Relaxed surfaces of HfTaN3 (Pnma)

Miller indices refer to the conventional cell with roughly a = 5.6 Å, b = 7.8 Å, c = 5.3 Å. A slab's termination, or an adsorbate's site, needn't be the most stable one. Unless it was free, the lattice is the bulk crystal's, which may come from another functional.

A (100) slab (8 Hf, 24 N and 8 Ta atoms), relaxed in r2SCAN:
40
Lattice="5.2475 0 0 0 7.7449 0 0 0 25.5007" pbc="T T F"
N 0.793 4.026 7.707
N 0.793 7.591 7.707
N 3.301 5.809 8.127
Hf 0.212 1.936 8.28
Ta 2.48 4.017 8.665
Hf 5.217 5.809 8.693
Ta 2.48 7.6 8.665
N 2.13 1.936 8.83
N 4.296 0.594 9.592
N 4.296 3.279 9.592
N 1.741 4.438 10.356
N 1.741 7.179 10.356
Hf 2.759 1.936 10.994
N 4.536 5.809 10.955
Ta 5.166 3.877 11.255
Ta 5.166 7.741 11.255
N 0.78 1.936 11.634
Hf 2.56 5.809 11.846
N 3.64 0.553 12.413
N 3.64 3.32 12.413
N 1.017 4.425 13.087
N 1.017 7.192 13.087
Hf 5.184 1.936 13.655
N 3.403 5.809 13.867
Ta 2.542 0.004 14.246
Ta 2.542 3.868 14.246
N 1.912 1.936 14.546
Hf 0.135 5.809 14.506
N 4.365 0.566 15.144
N 4.365 3.307 15.144
N 1.672 4.466 15.909
N 1.672 7.151 15.909
N 4.754 5.809 16.67
Ta 5.104 0.145 16.835
Hf 2.593 1.936 16.807
Ta 5.104 3.728 16.835
Hf 2.836 5.809 17.221
N 0.677 1.936 17.373
N 3.417 0.153 17.794
N 3.417 3.719 17.794

A (001) slab (16 Hf, 48 N and 16 Ta atoms), relaxed in r2SCAN with the first 32 atoms held:
80
Lattice="7.7449 0 0 0 11.2164 0 0 0 24.7684" pbc="T T F"
N 1.936 0.329 10.338
N 1.936 5.937 10.338
Hf 5.809 3.181 10.99
Hf 5.809 8.789 10.99
Ta 0 0 11.072
Ta 3.872 0 11.072
Ta 0 5.608 11.072
Ta 3.872 5.608 11.072
Hf 1.936 2.427 11.155
Hf 1.936 8.035 11.155
N 5.809 5.279 11.806
N 5.809 10.887 11.806
N 0.558 3.848 12.021
N 3.315 3.848 12.021
N 0.558 9.456 12.021
N 3.315 9.456 12.021
N 0.558 1.044 12.748
N 3.315 1.044 12.748
N 0.558 6.652 12.748
N 3.315 6.652 12.748
N 5.809 2.475 12.962
N 5.809 8.083 12.962
Hf 1.936 5.231 13.614
Hf 1.936 10.839 13.614
Ta 0 2.804 13.696
Ta 3.872 2.804 13.696
Ta 0 8.412 13.696
Ta 3.872 8.412 13.696
Hf 5.809 0.377 13.779
Hf 5.809 5.985 13.779
N 1.936 3.133 14.43
N 1.936 8.742 14.43
N 0.208 0.688 7.649
N 3.664 0.688 7.649
N 5.809 3.012 7.646
N 0.208 6.296 7.649
N 3.664 6.296 7.649
N 5.809 8.621 7.646
Hf 5.809 5.011 8.167
Hf 5.809 10.62 8.167
Ta 3.939 2.413 8.401
Ta 7.679 2.413 8.401
Hf 1.936 5.316 8.396
Ta 3.939 8.021 8.401
Ta 7.679 8.021 8.401
Hf 1.936 10.925 8.396
N 1.936 3.129 8.582
N 1.936 8.738 8.582
N 4.408 4.464 9.513
N 7.209 4.464 9.513
N 4.408 10.073 9.513
N 7.209 10.073 9.513
N 4.259 1.871 10.221
N 7.359 1.871 10.221
N 4.259 7.479 10.221
N 7.359 7.479 10.221
N 4.259 4.675 14.547
N 7.359 4.675 14.547
N 4.259 10.283 14.547
N 7.359 10.283 14.547
N 4.408 1.66 15.255
N 7.209 1.66 15.255
N 4.408 7.268 15.255
N 7.209 7.268 15.255
N 1.936 0.325 16.187
N 1.936 5.934 16.187
Hf 1.936 2.512 16.373
Ta 3.939 5.217 16.367
Ta 7.679 5.217 16.367
Hf 1.936 8.12 16.373
Ta 3.939 10.825 16.367
Ta 7.679 10.825 16.367
Hf 5.809 2.207 16.601
Hf 5.809 7.816 16.601
N 5.809 0.208 17.122
N 0.208 3.492 17.12
N 3.664 3.492 17.12
N 5.809 5.817 17.122
N 0.208 9.101 17.12
N 3.664 9.101 17.12

A (121) slab (16 Hf, 48 N and 16 Ta atoms), relaxed in r2SCAN with the first 32 atoms held:
80
Lattice="7.6804 0 0 -0.5098 10.8955 0 0 0 25.4529" pbc="T T F"
N 6.002 2.772 10.61
Hf 5.924 0.31 11.139
Hf 1.971 0.225 11.224
N 5.773 7.503 11.335
Ta 0.255 2.81 11.365
Ta 4.095 2.81 11.365
Ta 0 8.258 11.365
Ta 3.84 8.258 11.365
N 1.907 9.013 11.395
Hf 6.219 5.395 11.505
Hf 2.266 5.311 11.59
N 2.188 2.848 12.119
N 4.356 4.722 12.186
N 7.553 1.052 12.349
N 0.637 6.529 12.319
N 4.582 9.853 12.505
N 7.193 3.968 12.947
N 4.732 1.874 13.104
N 3.458 7.292 13.134
N 2.417 0.077 13.334
N -0.261 9.099 13.267
Hf 5.556 8.426 13.948
Hf 1.829 8.51 13.862
Ta 0.51 0.115 14.088
Ta 4.35 0.115 14.088
N 2.188 4.808 14.058
Ta 0.255 5.563 14.088
Ta 4.095 5.563 14.088
N 6.002 6.318 14.118
Hf 2.634 2.7 14.229
Hf 6.361 2.616 14.314
N 6.283 0.153 14.843
N 6.627 9.294 7.618
N 3.724 2.018 7.742
N 3.828 7.415 7.821
N 7.459 3.538 7.9
N 1.971 5.128 7.897
Hf 1.997 3.008 8.458
N 1.716 10.288 8.51
Hf 5.662 2.918 8.577
Ta -0.38 10.696 8.608
Ta 4 0.359 8.659
Ta 0.159 5.329 8.673
Ta 3.703 5.707 8.705
N 6.016 0.812 8.758
Hf 5.71 8.002 8.805
Hf 2.211 8.304 8.91
N 5.746 5.548 9.047
N 0.281 7.394 9.398
N 3.44 3.826 9.747
N 4.184 9.282 9.652
N 1.047 1.706 9.815
N 3.052 6.677 10.274
N 7.092 10.02 10.413
N 3.83 0.921 10.528
N 0.546 4.64 10.451
N 0.775 2.004 14.925
N 4.683 3.802 15.04
N 3.549 9.181 15.001
N 1.043 7.144 15.179
N 3.558 1.219 15.638
N 0.655 9.995 15.706
N -0.089 4.539 15.801
N 3.814 6.427 16.055
N 6.03 8.273 16.406
Hf 1.884 5.517 16.543
Hf 6.065 5.819 16.648
N 6.269 2.114 16.695
Ta 0.392 8.114 16.747
Ta 0.605 2.567 16.794
Ta 4.475 3.125 16.844
Ta 3.936 8.492 16.78
Hf 6.623 0.007 16.876
N 2.379 3.533 16.943
Hf 2.099 10.813 16.995
N 0.267 6.406 17.631
N 2.124 8.694 17.555
N 4.317 10.283 17.553
N 0.881 0.908 17.711
N 5.148 4.527 17.835

A (101) slab (12 Hf, 36 N and 12 Ta atoms), relaxed in r2SCAN:
60
Lattice="7.6804 0 0 0 7.7449 0 0 0 26.5368" pbc="T T F"
N 0.481 0.623 7.524
N 0.481 3.249 7.524
Hf 6.589 1.936 7.829
Hf 2.084 1.936 8.221
N 4.268 1.936 8.325
N 5.992 4.388 9.046
N 5.992 7.229 9.046
N 1.076 5.809 9.202
Ta 0.281 4.071 9.257
Ta 0.281 7.546 9.257
Ta 4.243 0.023 9.551
Ta 4.243 3.85 9.551
N 7.208 1.936 9.734
N 2.204 0.573 9.849
N 2.204 3.299 9.849
N 3.817 5.809 10.075
Hf 6.028 5.809 11.029
Hf 1.963 5.809 11.182
N 4.709 0.603 11.323
N 4.709 3.269 11.323
N 7.549 4.39 11.392
N 7.549 7.227 11.392
Hf 2.592 1.936 11.549
Hf 6.491 1.936 11.574
N 0.76 1.936 12.511
N 2.431 4.382 12.707
N 2.431 7.236 12.707
N 5.074 5.809 12.947
Ta 0.51 0 13.268
Ta 4.35 0 13.268
Ta 0.51 3.872 13.268
Ta 4.35 3.872 13.268
N 3.626 1.936 13.59
N 6.269 0.509 13.83
N 6.269 3.363 13.83
N 0.26 5.809 14.026
Hf 2.209 5.809 14.963
Hf 6.108 5.809 14.988
N 1.151 0.518 15.144
N 1.151 3.355 15.144
N 3.991 4.476 15.214
N 3.991 7.142 15.214
Hf 6.737 1.936 15.355
Hf 2.672 1.936 15.508
N 4.882 1.936 16.462
N 6.496 4.446 16.688
N 6.496 7.172 16.688
N 1.492 5.809 16.803
Ta 4.457 3.895 16.986
Ta 4.457 7.722 16.986
Ta 0.739 0.199 17.28
N 7.624 1.936 17.335
Ta 0.739 3.674 17.28
N 2.708 0.516 17.491
N 2.708 3.357 17.491
N 4.432 5.809 18.212
Hf 6.616 5.809 18.316
Hf 2.111 5.809 18.708
N 0.539 4.496 19.013
N 0.539 7.122 19.013
